Relaxed structures from a DFT study of these cases:
- an O vacancy with added H and F near the interface of amorphous Al2O3 on bixbyite In2O3(001)
- an O vacancy near the interface of amorphous Al2O3 on bixbyite In2O3(001)

They can include metastable forms and reference structures, such as a clean host or a free molecule. Learned potentials proposed many of the starting structures, and made any amorphous part.

A periodic cell (Al44FHIn48O137, charge +2), relaxed in r2SCAN:
231
Lattice="10.1571 0 0 0 10.1571 0 0 0 26.5713" pbc="T T T"
O 6.486 4.053 0.122
O 1.988 4.522 0.303
O 3.891 9.5 0.349
In 2.695 7.801 0.959
In 7.887 2.72 1.114
In 0.097 4.977 1.104
In 7.615 7.779 1.148
In 0.226 9.863 1.069
In 5.307 0.595 1.243
In 2.714 2.784 1.26
In 5.371 5.452 1.281
O 9.322 1.265 2.091
O 1.212 6.457 2.142
O 6.316 9.116 2.137
O 4.212 4.048 2.236
O 4.018 6.81 2.34
O 1.726 9.188 2.412
O 8.743 4.151 2.486
O 6.81 6.364 2.536
O 9.083 8.682 2.473
O 3.675 1.344 2.552
O 6.515 1.761 2.625
O 1.374 3.648 2.694
In 7.828 0.137 3.318
In 2.665 5.26 3.311
In 0.48 7.772 3.646
In 9.976 2.684 3.681
In 5.522 7.778 3.667
In 4.923 2.684 3.762
In 2.667 0.16 3.99
In 7.791 5.233 4.062
O 1.343 1.701 4.828
O 6.441 3.688 4.835
O 9.107 6.817 4.809
O 4.002 8.729 4.767
O 8.738 1.274 4.869
O 3.654 4.147 4.907
O 1.729 6.358 4.885
O 6.791 9.204 4.863
O 6.313 6.446 5.241
O 1.248 9.11 5.211
O 4.098 1.341 5.282
O 9.199 4.033 5.267
In 0.143 0.488 6.204
In 2.677 2.708 6.203
In 7.767 2.694 6.219
In 5.211 4.905 6.226
In 0.153 5.589 6.209
In 2.665 7.777 6.208
In 7.747 7.781 6.199
In 5.221 9.963 6.202
O 6.326 1.356 7.188
O 1.258 4.048 7.195
O 4.095 6.441 7.207
O 9.176 9.115 7.184
O 1.706 1.278 7.572
O 9.096 1.714 7.635
O 6.777 4.119 7.566
O 8.714 6.36 7.565
O 6.404 8.735 7.642
O 3.636 9.199 7.552
O 4.007 3.662 7.669
O 1.327 6.816 7.657
In 7.743 0.157 8.382
In 2.674 5.239 8.405
In 0.484 2.692 8.717
In 5.549 2.701 8.748
In 4.851 7.789 8.745
In 9.926 7.776 8.745
In 2.659 0.157 9.08
In 7.743 5.242 9.078
O 9.098 3.651 9.833
O 6.77 1.264 9.942
O 3.997 1.728 9.918
O 6.384 6.823 9.909
O 1.302 8.75 9.887
O 1.71 4.112 9.962
O 3.614 6.367 9.967
O 8.693 9.212 9.95
O 1.218 1.349 10.344
O 6.348 4.066 10.32
O 4.068 9.142 10.328
O 9.145 6.429 10.354
In 7.763 2.688 11.226
In 0.142 4.857 11.225
In 5.176 0.532 11.287
In 2.639 2.663 11.303
In 5.206 5.596 11.276
In 2.648 7.806 11.264
In 7.707 7.792 11.276
In 0.102 9.977 11.279
O 4.102 4.022 12.157
O 1.194 6.409 12.3
O 6.265 9.143 12.254
O 9.174 1.362 12.389
O 6.407 1.815 12.639
O 8.758 4.085 12.556
O 1.327 3.621 12.739
O 3.98 6.884 12.69
O 9.07 8.742 12.651
O 1.643 9.162 12.678
O 3.567 1.269 12.816
O 6.695 6.399 12.785
In 2.689 5.25 13.336
In 7.697 0.143 13.385
In 4.838 2.698 13.786
In 0.404 7.713 13.781
In 9.975 2.698 13.903
In 5.422 7.888 13.862
In 8.029 5.34 13.987
In 2.494 0.078 14.26
O 3.716 4.167 14.792
F 6.412 4.12 14.883
O 8.829 7.016 14.858
O 6.935 9.041 14.959
O 4.121 9.127 15.006
O 0.999 1.374 15.101
O 5.702 1.418 15.248
O 1.954 6.25 15.169
O 8.643 0.887 15.279
O 9.209 4.141 15.263
O 1.058 8.845 15.488
O 5.224 6.362 15.671
Al 7.993 8.092 15.978
Al 10.125 0.106 16.13
Al 4.658 0.223 16.132
Al 7.12 0.958 16.172
Al 2.911 4.878 16.196
H 4.942 7.012 16.329
O 3.239 1.163 16.373
O 1.464 3.83 16.376
Al 5.76 4.803 16.364
Al 1.527 7.291 16.623
Al 10.086 4.742 16.663
Al 1.802 2.071 16.777
O 9.082 9.039 16.998
O 4.451 4.011 17.178
O 10.142 6.457 17.153
O 7.276 4.879 17.311
O 7.018 7.536 17.327
O 6.001 10.104 17.279
O 2.753 6.109 17.514
O 0.579 0.997 17.574
O 7.321 1.996 17.588
O 1.379 8.367 18.108
O 9.592 3.884 18.207
Al 7.86 3.469 18.32
Al 7.512 6.259 18.428
Al 9.783 8.116 18.436
O 4.208 8.526 18.427
O 2.277 2.779 18.484
Al 4.006 3.13 18.64
Al 5.892 8.271 18.582
Al 6.487 0.859 18.811
Al 2.811 5.809 19.235
Al 2.713 8.699 19.236
Al 0.724 0.639 19.332
O 4.902 1.728 19.333
Al 0.851 3.545 19.296
O 6.091 6.603 19.388
O 8.817 6.923 19.461
O 6.76 9.412 19.592
O 6.852 3.929 19.678
O 3.985 4.526 19.746
O 9.674 9.493 19.666
O 2.407 0.203 19.812
O 1.394 5.043 19.982
O 7.668 1.43 20.096
O 0.217 2.148 20.17
O 2.51 7.241 20.272
Al 5.974 5.405 20.716
Al 8.184 9.842 20.718
Al 3.943 0.977 20.819
Al 6.545 2.595 20.974
Al 8.589 6.817 21.302
Al 9.291 2.249 21.627
O 3.168 2.485 21.565
Al 3.846 4.268 21.582
O 4.526 6.141 21.553
Al 1.665 6.219 21.645
O 5.569 1.236 21.734
O 7.397 5.655 21.74
O 5.549 3.909 21.798
O 7.843 8.378 21.813
O 3.799 9.485 21.786
O 9.172 0.522 22.05
O 10.081 6.201 22.037
O 7.811 2.963 22.135
Al 4.044 7.688 22.237
O 0.164 3.406 22.495
O 2.399 4.715 22.462
Al 1.837 2.86 22.787
O 2.404 7.399 22.841
O 1.514 0.976 22.925
Al 7.008 4.232 23.146
Al 2.962 10.147 23.207
Al 0.036 0.084 23.426
Al 10.008 4.975 23.415
Al 6.944 8.331 23.405
Al 5.75 1.202 23.491
O 5.224 7.809 23.587
O 0.129 8.58 23.963
O 6.936 10.061 23.995
O 4.128 0.936 24.122
O 6.194 2.751 24.171
O 8.488 4.693 24.196
O 6.175 5.423 24.17
O 7.976 7.401 24.457
O 1.689 3.215 24.563
O 0.919 5.89 24.555
Al 1.775 7.723 24.554
O 2.506 9.372 24.667
O 9.53 1.094 24.782
Al 4.869 6.39 24.894
O 4.12 4.598 25.209
Al 2.354 4.919 25.223
Al 7.523 5.819 25.288
Al 7.961 0.398 25.387
Al 9.468 7.809 25.418
O 3.158 6.821 25.465
Al 0.507 2.303 25.567
Al 5.279 3.294 25.575
Al 3.25 0.5 25.752
O 6.046 6.746 26.305
O 0.902 8.094 26.332
O 8.636 9.188 26.319
O 4.238 2.038 26.433
O 1.62 1.212 26.518
O 6.962 1.208 26.52
O 9.617 3.26 26.559
O 8.821 6.368 26.559

A periodic cell (Al44FHIn48O137, charge +2), relaxed in r2SCAN:
231
Lattice="10.1571 0 0 0 10.1571 0 0 0 26.5713" pbc="T T T"
O 6.505 4.065 0.109
O 1.973 4.532 0.295
O 3.886 9.492 0.342
In 2.685 7.791 0.953
In 7.882 2.717 1.11
In 0.086 4.982 1.085
In 7.605 7.772 1.144
In 0.217 9.85 1.064
In 5.299 0.588 1.242
In 2.712 2.793 1.245
In 5.351 5.449 1.256
O 9.316 1.257 2.087
O 1.203 6.452 2.14
O 6.311 9.112 2.135
O 4.213 4.044 2.231
O 4.009 6.804 2.335
O 1.722 9.181 2.41
O 3.671 1.344 2.547
O 8.746 4.146 2.481
O 6.798 6.351 2.525
O 9.077 8.673 2.471
O 6.513 1.757 2.621
O 1.378 3.64 2.691
In 7.826 0.132 3.313
In 2.661 5.254 3.303
In 0.479 7.768 3.643
In 9.98 2.676 3.671
In 5.521 7.767 3.659
In 4.922 2.681 3.756
In 2.669 0.155 3.981
In 7.791 5.226 4.051
O 1.347 1.697 4.828
O 6.444 3.679 4.834
O 9.11 6.807 4.806
O 4.007 8.724 4.758
O 8.744 1.266 4.867
O 3.656 4.142 4.906
O 1.732 6.351 4.881
O 6.795 9.194 4.857
O 6.319 6.439 5.238
O 1.254 9.104 5.208
O 4.103 1.334 5.279
O 9.204 4.026 5.261
In 0.151 0.485 6.2
In 2.684 2.7 6.201
In 7.778 2.687 6.212
In 5.22 4.896 6.222
In 0.161 5.576 6.201
In 2.673 7.77 6.197
In 7.755 7.773 6.192
In 5.23 9.957 6.191
O 6.34 1.347 7.181
O 1.26 4.035 7.203
O 4.103 6.432 7.199
O 9.187 9.108 7.176
O 3.647 9.189 7.542
O 1.715 1.269 7.575
O 9.107 1.716 7.643
O 6.795 4.11 7.569
O 8.729 6.348 7.566
O 1.34 6.804 7.647
O 6.417 8.731 7.634
O 4.022 3.655 7.668
In 7.757 0.148 8.376
In 2.683 5.229 8.395
In 0.498 2.677 8.731
In 5.572 2.689 8.74
In 4.866 7.779 8.73
In 9.943 7.764 8.732
In 2.676 0.145 9.074
In 7.768 5.225 9.081
O 6.792 1.255 9.939
O 4.021 1.717 9.902
O 9.123 3.634 9.889
O 6.402 6.804 9.881
O 1.319 8.732 9.877
O 8.717 9.194 9.935
O 1.728 4.103 9.968
O 3.626 6.353 9.957
O 6.381 4.044 10.33
O 4.086 9.131 10.316
O 1.244 1.336 10.354
O 9.171 6.405 10.362
In 7.78 2.661 11.245
In 0.173 4.846 11.248
In 5.214 5.575 11.245
In 7.727 7.785 11.25
In 5.198 0.523 11.277
In 2.681 2.658 11.291
In 2.67 7.793 11.252
In 0.121 9.949 11.274
O 4.125 4.015 12.167
O 6.299 9.133 12.208
O 1.227 6.383 12.321
O 9.171 1.319 12.36
O 6.42 1.811 12.656
O 8.834 4.038 12.681
O 6.713 6.362 12.708
O 4.001 6.874 12.678
O 9.094 8.709 12.652
O 1.684 9.147 12.659
O 3.612 1.269 12.792
O 1.369 3.602 12.751
In 7.685 0.103 13.428
In 2.732 5.248 13.365
In 4.834 2.68 13.819
In 0.437 7.702 13.776
In 5.456 7.857 13.821
In 10.084 2.569 13.859
In 7.985 5.338 13.961
In 2.594 0.019 14.247
O 3.778 4.196 14.813
F 6.479 4.081 14.926
O 8.873 6.907 14.865
O 6.982 8.906 14.877
O 4.327 9.284 14.894
O 1.13 1.309 15.074
O 8.796 0.869 15.192
O 2.061 6.226 15.208
O 6.062 1.571 15.29
O 8.919 3.551 15.522
O 1.1 8.798 15.457
O 5.486 6.372 15.629
Al 7.691 2.067 15.851
Al 4.952 0.347 16.041
Al 8.057 8.096 15.954
Al 0.065 0.054 16.108
O 3.464 1.301 16.213
Al 2.925 4.852 16.249
O 1.436 3.765 16.266
H 5.8 7.044 16.271
Al 5.851 4.828 16.415
Al 1.935 2.043 16.705
Al 10.013 4.514 16.704
Al 1.499 7.112 16.703
O 10.11 6.236 17.049
O 9.153 9.01 16.985
O 4.528 4.012 17.139
O 7.036 7.557 17.285
O 7.38 4.845 17.372
O 0.69 0.991 17.527
O 5.642 9.908 17.524
O 7.386 2.034 17.572
O 2.709 5.99 17.634
O 1.363 8.338 18.053
O 2.36 2.804 18.423
O 9.675 3.85 18.353
Al 7.644 6.311 18.382
Al 7.937 3.422 18.505
Al 9.801 8.274 18.514
Al 4.093 3.151 18.601
Al 5.837 8.292 18.581
Al 6.505 0.813 18.715
O 4.113 7.95 18.847
Al 0.79 0.756 19.31
O 4.966 1.765 19.35
O 6.232 6.592 19.347
Al 2.597 8.682 19.3
Al 1.041 3.619 19.371
Al 3.228 6.132 19.395
O 8.907 7 19.453
O 6.825 9.4 19.585
O 2.47 0.239 19.718
O 6.851 3.935 19.729
O 4.213 4.531 19.68
O 9.727 9.633 19.674
O 7.675 1.48 20.026
O 0.312 2.216 20.213
O 1.783 4.961 20.189
O 2.147 7.353 20.34
Al 5.933 5.374 20.614
Al 8.194 9.894 20.716
Al 3.957 0.99 20.79
Al 6.502 2.597 20.958
O 4.33 6.283 21.199
Al 8.571 6.824 21.296
O 3.121 2.474 21.502
Al 3.749 4.222 21.466
Al 9.309 2.304 21.641
O 5.564 1.238 21.739
O 7.313 5.713 21.724
Al 1.658 6.183 21.667
O 5.476 3.966 21.813
O 7.885 8.41 21.811
O 3.75 9.515 21.769
O 10.05 6.147 22.025
O 9.148 0.579 22.055
O 7.794 3.003 22.096
Al 3.995 7.728 22.193
O 0.18 3.428 22.544
O 2.503 4.689 22.635
Al 1.856 2.874 22.834
O 1.494 0.99 22.926
O 2.415 7.361 22.879
Al 6.953 4.263 23.109
Al 2.937 0.01 23.205
Al 0.014 0.093 23.42
Al 9.963 4.986 23.437
Al 6.939 8.317 23.372
Al 5.738 1.202 23.497
O 5.217 7.768 23.495
O 0.115 8.584 23.952
O 6.91 10.045 23.994
O 4.109 0.949 24.114
O 6.178 2.756 24.158
O 8.435 4.693 24.184
O 6.13 5.427 24.166
O 7.957 7.391 24.443
O 1.703 3.17 24.611
O 0.885 5.882 24.57
Al 1.766 7.726 24.559
O 2.494 9.379 24.661
O 9.512 1.083 24.791
Al 4.839 6.39 24.898
Al 2.347 4.896 25.197
O 4.125 4.611 25.303
Al 7.487 5.811 25.287
Al 7.941 0.383 25.385
Al 9.451 7.798 25.404
O 3.144 6.833 25.468
Al 0.494 2.28 25.584
Al 5.285 3.293 25.58
Al 3.239 0.499 25.755
O 6.029 6.76 26.295
O 0.886 8.092 26.324
O 8.618 9.174 26.314
O 4.236 2.031 26.432
O 1.609 1.192 26.536
O 6.948 1.208 26.512
O 8.801 6.362 26.55
O 9.606 3.256 26.555

A periodic cell (Al44FHIn48O137), relaxed in r2SCAN:
231
Lattice="10.1571 0 0 0 10.1571 0 0 0 26.5713" pbc="T T T"
O 6.507 4.066 0.08
O 1.961 4.513 0.269
O 3.886 9.474 0.333
In 2.675 7.777 0.956
In 7.878 2.707 1.104
In 0.087 4.965 1.092
In 7.611 7.762 1.146
In 0.212 9.838 1.064
In 5.293 0.578 1.243
In 2.708 2.79 1.244
In 5.357 5.445 1.263
O 9.313 1.254 2.066
O 1.205 6.45 2.125
O 6.314 9.105 2.118
O 4.212 4.035 2.21
O 4.012 6.798 2.322
O 1.725 9.178 2.391
O 3.667 1.341 2.53
O 8.735 4.143 2.464
O 6.802 6.347 2.513
O 9.081 8.67 2.454
O 6.509 1.756 2.6
O 1.366 3.65 2.669
In 7.827 0.133 3.315
In 2.663 5.256 3.311
In 0.483 7.769 3.645
In 9.976 2.68 3.674
In 5.52 7.77 3.664
In 4.925 2.683 3.756
In 2.668 0.16 3.982
In 7.795 5.231 4.054
O 4.002 8.733 4.74
O 1.353 1.708 4.807
O 6.448 3.686 4.815
O 9.107 6.816 4.785
O 6.791 9.201 4.84
O 8.744 1.277 4.85
O 3.662 4.147 4.887
O 1.732 6.363 4.868
O 9.212 4.036 5.244
O 6.32 6.446 5.22
O 1.251 9.115 5.19
O 4.104 1.343 5.261
In 0.156 0.499 6.204
In 2.687 2.712 6.205
In 7.778 2.702 6.216
In 5.222 4.91 6.226
In 0.162 5.59 6.208
In 2.675 7.785 6.201
In 7.758 7.785 6.194
In 5.231 9.974 6.197
O 6.336 1.368 7.178
O 1.271 4.055 7.194
O 4.106 6.449 7.187
O 9.188 9.125 7.161
O 8.736 6.366 7.542
O 3.649 9.212 7.528
O 1.717 1.288 7.559
O 9.111 1.734 7.624
O 6.797 4.131 7.553
O 1.349 6.823 7.637
O 6.42 8.751 7.618
O 4.022 3.67 7.656
In 7.757 0.173 8.38
In 2.69 5.249 8.412
In 0.493 2.711 8.729
In 4.873 7.793 8.73
In 9.958 7.793 8.73
In 5.571 2.716 8.752
In 2.683 0.174 9.073
In 7.779 5.247 9.072
O 4.018 1.751 9.924
O 9.127 3.68 9.861
O 6.419 6.82 9.857
O 1.331 8.769 9.874
O 8.723 9.231 9.926
O 6.802 1.287 9.951
O 1.725 4.14 9.985
O 3.646 6.368 9.967
O 1.247 1.383 10.333
O 6.369 4.063 10.323
O 9.201 6.453 10.334
O 4.094 9.147 10.303
In 7.738 7.799 11.232
In 5.207 0.534 11.261
In 2.659 2.692 11.309
In 7.801 2.717 11.255
In 0.178 4.906 11.266
In 5.249 5.602 11.267
In 2.675 7.814 11.258
In 0.126 10.012 11.257
O 4.127 4.039 12.222
O 6.294 9.154 12.213
O 9.211 1.387 12.39
O 1.255 6.426 12.37
O 8.801 4.123 12.625
O 9.088 8.768 12.627
O 6.451 1.83 12.685
O 6.779 6.404 12.701
O 4.033 6.894 12.686
O 1.674 9.198 12.653
O 3.589 1.261 12.818
O 1.438 3.665 12.83
In 7.723 0.133 13.37
In 2.789 5.295 13.42
In 4.836 2.668 13.756
In 0.415 7.782 13.753
In 5.49 7.883 13.82
In 10.042 2.73 13.897
In 8.06 5.433 14.052
In 2.541 0.055 14.268
O 4.195 4.389 14.929
O 8.934 7.077 14.922
O 6.963 9.015 14.898
O 4.155 9.069 15.014
O 1.058 1.39 15.12
O 8.694 1.039 15.245
F 6.82 3.509 15.207
O 5.725 1.338 15.271
O 9.314 4.186 15.317
O 2.201 6.226 15.278
O 5.994 6.198 15.409
O 1.117 8.862 15.475
Al 7.266 1.786 15.872
Al 8.054 8.206 15.96
Al 0.02 0.149 16.131
Al 4.732 0.156 16.129
Al 5.784 4.618 16.195
H 6.305 6.784 16.157
Al 3.066 4.906 16.332
O 3.311 1.153 16.352
O 1.617 3.841 16.364
Al 0.07 4.764 16.696
Al 1.688 7.295 16.667
Al 1.885 2.071 16.772
O 9.149 9.081 17.007
O 4.548 3.966 17.223
O 0.135 6.479 17.193
O 7.31 4.83 17.328
O 7.026 7.561 17.265
O 0.604 1.064 17.572
O 7.29 2.007 17.591
O 5.599 9.868 17.573
O 2.87 6.105 17.662
O 1.469 8.479 18.041
O 9.701 3.936 18.268
Al 7.565 6.27 18.346
Al 7.934 3.477 18.371
Al 9.887 8.113 18.41
O 2.351 2.773 18.504
Al 5.823 8.267 18.592
Al 4.076 3.122 18.659
Al 6.483 0.767 18.767
O 4.123 8.009 18.993
Al 0.735 0.71 19.316
O 6.172 6.55 19.325
O 4.959 1.739 19.396
Al 1.007 3.612 19.368
Al 3.289 6.179 19.438
O 8.858 6.927 19.413
Al 2.589 8.722 19.382
O 6.831 9.338 19.588
O 6.899 3.875 19.709
O 4.223 4.516 19.716
O 9.747 9.509 19.653
O 2.43 0.271 19.795
O 7.664 1.387 20.068
O 0.24 2.206 20.178
O 1.776 4.939 20.197
O 2.095 7.34 20.334
Al 5.928 5.306 20.582
Al 8.227 9.815 20.686
Al 3.928 0.984 20.818
Al 6.502 2.546 20.943
O 4.303 6.266 21.208
Al 8.554 6.775 21.25
O 3.11 2.471 21.53
Al 3.735 4.215 21.486
Al 9.276 2.262 21.617
O 7.296 5.671 21.697
Al 1.636 6.163 21.656
O 5.536 1.215 21.756
O 5.472 3.934 21.802
O 7.889 8.358 21.803
O 3.731 9.49 21.78
O 9.17 0.529 22.033
O 10.028 6.115 22.009
O 7.771 2.953 22.108
Al 3.985 7.712 22.205
O 0.155 3.394 22.524
O 2.482 4.68 22.649
Al 1.831 2.854 22.829
O 1.491 0.97 22.932
O 2.397 7.344 22.873
Al 6.936 4.233 23.097
Al 2.928 10.144 23.216
Al 0.012 0.068 23.415
Al 9.942 4.957 23.422
Al 6.942 8.286 23.361
Al 5.734 1.177 23.503
O 5.215 7.751 23.491
O 0.104 8.56 23.945
O 6.913 10.019 23.982
O 4.107 0.914 24.124
O 6.119 5.409 24.145
O 6.162 2.736 24.156
O 8.417 4.664 24.171
O 7.949 7.358 24.437
O 1.682 3.152 24.598
O 0.861 5.861 24.554
Al 1.75 7.704 24.557
O 2.48 9.357 24.667
O 9.506 1.064 24.779
Al 4.828 6.361 24.892
Al 2.333 4.88 25.172
O 4.111 4.584 25.271
Al 7.469 5.777 25.288
Al 7.938 0.362 25.379
O 3.132 6.805 25.446
Al 9.44 7.767 25.398
Al 0.484 2.263 25.58
Al 5.274 3.278 25.576
Al 3.231 0.483 25.759
O 6.014 6.739 26.278
O 0.877 8.061 26.309
O 8.613 9.153 26.298
O 4.229 2.019 26.424
O 1.604 1.178 26.522
O 6.941 1.199 26.493
O 9.595 3.246 26.537
O 8.79 6.34 26.542

A periodic cell (Al44FHIn48O137), relaxed in r2SCAN:
231
Lattice="10.1571 0 0 0 10.1571 0 0 0 26.5713" pbc="T T T"
O 6.515 4.068 0.079
O 1.964 4.509 0.267
O 3.889 9.473 0.326
In 2.679 7.778 0.955
In 7.88 2.707 1.106
In 0.091 4.963 1.091
In 7.611 7.762 1.145
In 0.213 9.839 1.062
In 5.293 0.576 1.239
In 2.709 2.788 1.242
In 5.356 5.443 1.261
O 9.313 1.253 2.065
O 1.207 6.45 2.119
O 6.313 9.104 2.115
O 4.213 4.031 2.205
O 4.012 6.796 2.32
O 9.08 8.671 2.45
O 1.726 9.177 2.387
O 3.667 1.338 2.525
O 8.736 4.143 2.462
O 6.801 6.347 2.51
O 6.508 1.754 2.596
O 1.365 3.648 2.667
In 7.826 0.132 3.312
In 2.662 5.253 3.307
In 0.481 7.766 3.639
In 9.975 2.68 3.673
In 5.518 7.769 3.662
In 4.923 2.68 3.752
In 2.664 0.159 3.978
In 7.791 5.23 4.051
O 3.998 8.733 4.734
O 8.74 1.275 4.849
O 1.349 1.703 4.802
O 6.445 3.683 4.809
O 9.103 6.817 4.777
O 6.788 9.202 4.834
O 3.658 4.143 4.882
O 1.727 6.36 4.86
O 9.205 4.034 5.239
O 6.317 6.445 5.217
O 1.244 9.113 5.185
O 4.102 1.342 5.256
In 0.15 0.495 6.202
In 2.682 2.708 6.199
In 7.772 2.7 6.214
In 5.217 4.905 6.22
In 0.155 5.59 6.198
In 2.668 7.784 6.192
In 7.755 7.787 6.188
In 5.228 9.974 6.191
O 6.33 1.367 7.186
O 1.261 4.05 7.177
O 4.095 6.445 7.171
O 9.181 9.125 7.165
O 6.788 4.127 7.543
O 8.73 6.364 7.528
O 3.643 9.21 7.519
O 1.711 1.285 7.551
O 9.101 1.73 7.623
O 1.339 6.822 7.627
O 6.415 8.755 7.606
O 4.014 3.664 7.653
In 7.746 0.174 8.387
In 2.677 5.245 8.396
In 0.484 2.711 8.719
In 4.864 7.793 8.711
In 9.948 7.788 8.725
In 5.559 2.705 8.753
In 2.683 0.169 9.064
In 7.764 5.255 9.055
O 9.107 3.679 9.85
O 6.406 6.829 9.822
O 4.016 1.728 9.92
O 3.631 6.37 9.943
O 1.326 8.766 9.861
O 8.713 9.233 9.932
O 6.786 1.269 9.982
O 1.704 4.14 9.96
O 1.245 1.374 10.314
O 6.359 4.064 10.294
O 9.18 6.458 10.319
O 4.099 9.136 10.305
In 0.14 4.898 11.248
In 5.226 5.596 11.229
In 2.668 7.804 11.241
In 7.711 7.814 11.226
In 0.132 10.008 11.247
In 5.188 0.515 11.3
In 2.652 2.689 11.278
In 7.776 2.736 11.251
O 4.117 4.023 12.155
O 1.228 6.421 12.327
O 6.266 9.157 12.33
O 9.227 1.413 12.359
O 8.76 4.13 12.636
O 6.767 6.422 12.593
O 9.085 8.782 12.631
O 1.677 9.18 12.644
O 6.449 1.873 12.729
O 3.991 6.86 12.675
O 3.597 1.25 12.825
O 1.371 3.647 12.754
In 7.758 0.177 13.311
In 2.721 5.256 13.365
In 0.421 7.758 13.742
In 4.804 2.695 13.772
In 10.025 2.745 13.9
In 5.456 7.711 13.879
In 7.921 5.395 14.047
In 2.552 0.029 14.251
O 3.838 4.228 14.825
O 8.946 7.008 14.85
O 7.063 8.901 14.939
O 1.06 1.385 15.108
O 4.184 9.052 15.066
O 8.68 0.998 15.23
O 6.164 6.037 15.2
O 5.851 1.1 15.291
F 6.692 3.443 15.348
O 2.148 6.269 15.252
H 6.557 9.637 15.334
O 9.206 4.105 15.361
O 1.108 8.868 15.465
Al 7.299 1.821 15.893
Al 8.118 7.98 16.044
Al 0.011 0.128 16.116
Al 4.655 0.168 16.21
Al 3.014 4.912 16.275
O 3.333 1.254 16.352
O 1.535 3.865 16.375
Al 6.019 4.801 16.384
Al 1.854 2.106 16.745
Al 10.14 4.744 16.715
Al 1.639 7.277 16.667
O 9.153 9.042 16.996
O 4.623 4.092 17.151
O 0.051 6.483 17.184
O 7.468 4.845 17.443
O 7.065 7.535 17.362
O 0.607 1.06 17.559
O 7.316 2.004 17.617
O 5.578 9.846 17.606
O 2.801 6.078 17.651
O 1.462 8.464 18.045
O 9.741 3.918 18.329
Al 9.884 8.134 18.442
O 2.4 2.805 18.466
Al 7.997 3.425 18.471
Al 7.627 6.292 18.458
Al 4.132 3.174 18.576
Al 5.845 8.241 18.61
Al 6.485 0.769 18.778
O 4.128 7.957 18.977
Al 0.752 0.708 19.305
O 4.972 1.769 19.366
Al 1.065 3.601 19.379
Al 3.282 6.167 19.418
O 6.213 6.561 19.407
Al 2.603 8.701 19.377
O 8.92 6.944 19.496
O 6.824 9.354 19.617
O 6.907 3.88 19.741
O 4.259 4.534 19.68
O 9.748 9.532 19.656
O 2.453 0.263 19.761
O 7.686 1.412 20.066
O 0.282 2.196 20.189
O 1.843 4.913 20.236
O 2.091 7.328 20.331
Al 5.932 5.306 20.622
Al 8.231 9.82 20.701
Al 3.927 1.001 20.789
Al 6.499 2.556 20.957
O 4.291 6.249 21.225
Al 8.573 6.777 21.311
O 3.102 2.475 21.509
Al 3.714 4.227 21.454
Al 9.287 2.26 21.619
O 5.534 1.215 21.741
O 7.312 5.66 21.735
Al 1.657 6.162 21.677
O 5.458 3.931 21.807
O 7.895 8.363 21.824
O 3.734 9.486 21.763
O 9.173 0.53 22.04
O 10.051 6.103 22.035
O 7.776 2.945 22.12
Al 3.992 7.71 22.206
O 0.164 3.39 22.527
O 2.496 4.673 22.677
Al 1.842 2.851 22.832
O 1.497 0.967 22.924
O 2.404 7.351 22.879
Al 6.945 4.229 23.111
Al 2.933 10.139 23.203
Al 0.02 0.066 23.419
Al 9.957 4.943 23.441
Al 6.943 8.29 23.375
Al 5.733 1.179 23.494
O 5.219 7.75 23.493
O 0.106 8.557 23.944
O 6.911 10.024 23.983
O 4.107 0.916 24.111
O 6.164 2.733 24.155
O 8.427 4.657 24.186
O 6.124 5.403 24.156
O 7.952 7.353 24.439
O 1.683 3.145 24.601
O 0.869 5.86 24.567
Al 1.754 7.705 24.564
O 2.483 9.359 24.66
O 9.51 1.063 24.779
Al 4.834 6.358 24.898
Al 2.341 4.875 25.169
O 4.118 4.585 25.287
Al 7.474 5.771 25.299
Al 7.939 0.365 25.378
O 3.139 6.808 25.447
Al 9.443 7.766 25.4
Al 0.487 2.259 25.583
Al 5.281 3.276 25.578
Al 3.233 0.483 25.752
O 6.019 6.741 26.281
O 0.88 8.065 26.308
O 8.613 9.153 26.294
O 4.232 2.016 26.418
O 1.607 1.174 26.522
O 6.942 1.202 26.491
O 9.598 3.243 26.539
O 8.794 6.341 26.546
